Relaxed crystal structures

HgTe (Pm-3m), relaxed in r2SCAN+rVV10:
{"group": "Pm-3m", "cell": {"a": 3.758}, "sites": [["Hg", "1a", 0, 0, 0], ["Te", "1b", 0.5, 0.5, 0.5]]}

YInTe (P4/nmm), relaxed in r2SCAN+rVV10:
{"group": "P4/nmm", "origin": 2, "cell": {"a": 4.248, "c": 9.257}, "sites": [["In", "2a", 0.75, 0.25, 0], ["Y", "2c", 0.25, 0.25, 0.2881], ["Te", "2c", 0.25, 0.25, 0.6367]]}

ScAlTe (P4/nmm), relaxed in r2SCAN+rVV10:
{"group": "P4/nmm", "origin": 2, "cell": {"a": 3.983, "c": 8.606}, "sites": [["Al", "2a", 0.75, 0.25, 0], ["Sc", "2c", 0.25, 0.25, 0.2697], ["Te", "2c", 0.25, 0.25, 0.6463]]}

ScAlTe (P4/nmm), relaxed in PBEsol:
{"group": "P4/nmm", "origin": 2, "cell": {"a": 3.983, "c": 8.279}, "sites": [["Al", "2a", 0.75, 0.25, 0], ["Sc", "2c", 0.25, 0.25, 0.2756], ["Te", "2c", 0.25, 0.25, 0.6532]]}

Y4Ga2Te3 (P-3m1), relaxed in r2SCAN+rVV10:
{"group": "P-3m1", "cell": {"a": 4.216, "c": 15.29}, "sites": [["Ga", "2d", "1/3", "2/3", -0.0185], ["Y", "2c", 0, 0, 0.1292], ["Te", "2d", "1/3", "2/3", 0.2581], ["Y", "2d", "1/3", "2/3", 0.6192], ["Te", "1b", 0, 0, 0.5]]}

In2Te (P4/nmm), relaxed in PBEsol:
{"group": "P4/nmm", "origin": 2, "cell": {"a": 4.592, "c": 8.115}, "sites": [["In", "2a", 0.75, 0.25, 0], ["In", "2c", 0.25, 0.25, 0.3115], ["Te", "2c", 0.25, 0.25, 0.6769]]}

Y4HgTe3 (Pm-3m), relaxed in r2SCAN+rVV10:
{"group": "Pm-3m", "cell": {"a": 6.124}, "sites": [["Hg", "1a", 0, 0, 0], ["Te", "3c", 0, 0.5, 0.5], ["Y", "1b", 0.5, 0.5, 0.5], ["Y", "3d", 0.5, 0, 0]]}

LuInTe (P4/nmm), relaxed in r2SCAN+rVV10:
{"group": "P4/nmm", "origin": 2, "cell": {"a": 4.162, "c": 9.213}, "sites": [["In", "2a", 0.75, 0.25, 0], ["Lu", "2c", 0.25, 0.25, 0.2857], ["Te", "2c", 0.25, 0.25, 0.6289]]}
